Relaxed surfaces of BaSrAl2Ge2N6 (Pc)

Miller indices refer to the conventional cell with roughly a = 10.1 Å, b = 6.0 Å, c = 5.3 Å, beta = 90.1°. A slab's termination, or an adsorbate's site, needn't be the most stable one. Unless it was free, the lattice is the bulk crystal's, which may come from another functional.

A (010) slab (8 Al, 4 Ba, 8 Ge, 24 N and 4 Sr atoms), relaxed in r2SCAN:
48
Lattice="5.3227 0 0 0.0014 10.1381 0 0 0 26.2768" pbc="T T F"
Ba 5.205 0.021 7.906
N 3.449 2.791 7.896
N 3.434 7.371 7.879
Ge 4.958 3.347 8.574
Al 4.946 6.812 8.612
Sr 2.488 5.09 8.733
N 5.299 5.072 8.83
N 2.755 0.004 8.99
Al 2.613 1.796 9.239
Ge 2.653 8.367 9.184
N 0.798 2.26 9.4
N 0.851 7.869 9.428
N 3.566 7.703 10.797
N 3.489 2.355 10.858
Al 5.266 1.765 11.034
Ge 5.315 8.363 11.062
N 0.039 10.125 11.39
Sr 0.022 5.071 11.487
N 2.702 5.052 11.926
Ba 2.682 10.118 12.035
Ge 2.641 3.261 12.214
Al 2.635 6.87 12.227
N 0.836 2.709 12.429
N 0.833 7.413 12.421
N 3.498 2.709 13.848
N 3.495 7.413 13.856
Ge 5.302 3.261 14.062
Al 5.297 6.87 14.05
Ba 0.021 10.118 14.242
N 0.041 5.052 14.351
Sr 2.684 5.071 14.79
N 2.7 10.125 14.887
Al 2.605 1.765 15.243
Ge 2.653 8.363 15.215
N 0.827 2.355 15.418
N 0.904 7.703 15.48
N 3.512 7.869 16.849
N 3.46 2.26 16.877
Al 5.274 1.796 17.038
Ge 5.315 8.367 17.093
N 0.094 0.004 17.287
N 2.638 5.072 17.447
Sr 5.149 5.09 17.544
Ge 2.296 3.347 17.703
Al 2.285 6.812 17.664
Ba 2.543 0.021 18.371
N 0.788 2.791 18.381
N 0.772 7.371 18.398

A (010) slab (12 Al, 6 Ba, 12 Ge, 36 N and 6 Sr atoms), relaxed in r2SCAN with the first 32 atoms held:
72
Lattice="5.3227 0 0 0.0014 10.1381 0 0 0 32.2212" pbc="T T F"
Ge 2.592 3.294 12.227
Al 2.562 6.851 12.253
N 0.778 2.769 12.432
N 0.747 7.369 12.413
N 3.439 2.769 13.844
N 3.408 7.369 13.864
Ge 5.254 3.294 14.05
Al 5.224 6.851 14.024
Ba 5.301 10.136 14.219
N 0.033 5.061 14.462
N 2.665 10.125 14.936
Sr 2.686 5.075 15.012
Al 2.56 1.817 15.246
Ge 2.591 8.324 15.221
N 0.765 2.353 15.395
N 0.804 7.763 15.423
N 3.427 2.353 16.826
N 3.466 7.763 16.798
Al 5.221 1.817 16.975
Ge 5.253 8.324 17
Sr 0.025 5.075 17.209
N 0.003 10.125 17.285
N 2.694 5.061 17.759
Ba 2.64 10.136 18.002
Ge 2.592 3.294 18.172
Al 2.562 6.851 18.197
N 0.778 2.769 18.377
N 0.747 7.369 18.358
N 3.439 2.769 19.789
N 3.408 7.369 19.808
Ge 5.254 3.294 19.994
Al 5.224 6.851 19.968
Ba 5.17 0.029 7.939
N 3.413 2.784 7.909
N 3.379 7.361 7.907
Ge 4.937 3.347 8.538
Al 4.934 6.808 8.54
Sr 2.471 5.082 8.825
N 5.284 5.073 8.776
N 2.698 0.003 9
Ge 2.605 8.365 9.21
Al 2.575 1.796 9.257
N 0.762 2.281 9.417
N 0.792 7.861 9.431
N 3.479 7.745 10.841
N 3.434 2.351 10.882
Al 5.217 1.781 11.044
Ge 5.246 8.358 11.063
Sr 5.295 5.076 11.426
N 0.004 10.129 11.389
N 2.666 5.062 11.847
Ba 2.637 10.126 12.047
Ba 5.298 10.126 20.174
N 0.005 5.062 20.374
Sr 2.634 5.076 20.795
N 2.665 10.129 20.832
Al 2.556 1.781 21.177
Ge 2.585 8.358 21.159
N 0.773 2.351 21.339
N 0.817 7.745 21.38
N 3.424 2.281 22.804
N 3.453 7.861 22.79
Al 5.236 1.796 22.964
Ge 5.266 8.365 23.011
N 0.037 0.003 23.221
N 2.623 5.073 23.446
Sr 5.133 5.082 23.396
Ge 2.276 3.347 23.683
Al 2.273 6.808 23.681
Ba 2.508 0.029 24.282
N 0.751 2.784 24.312
N 0.718 7.361 24.314
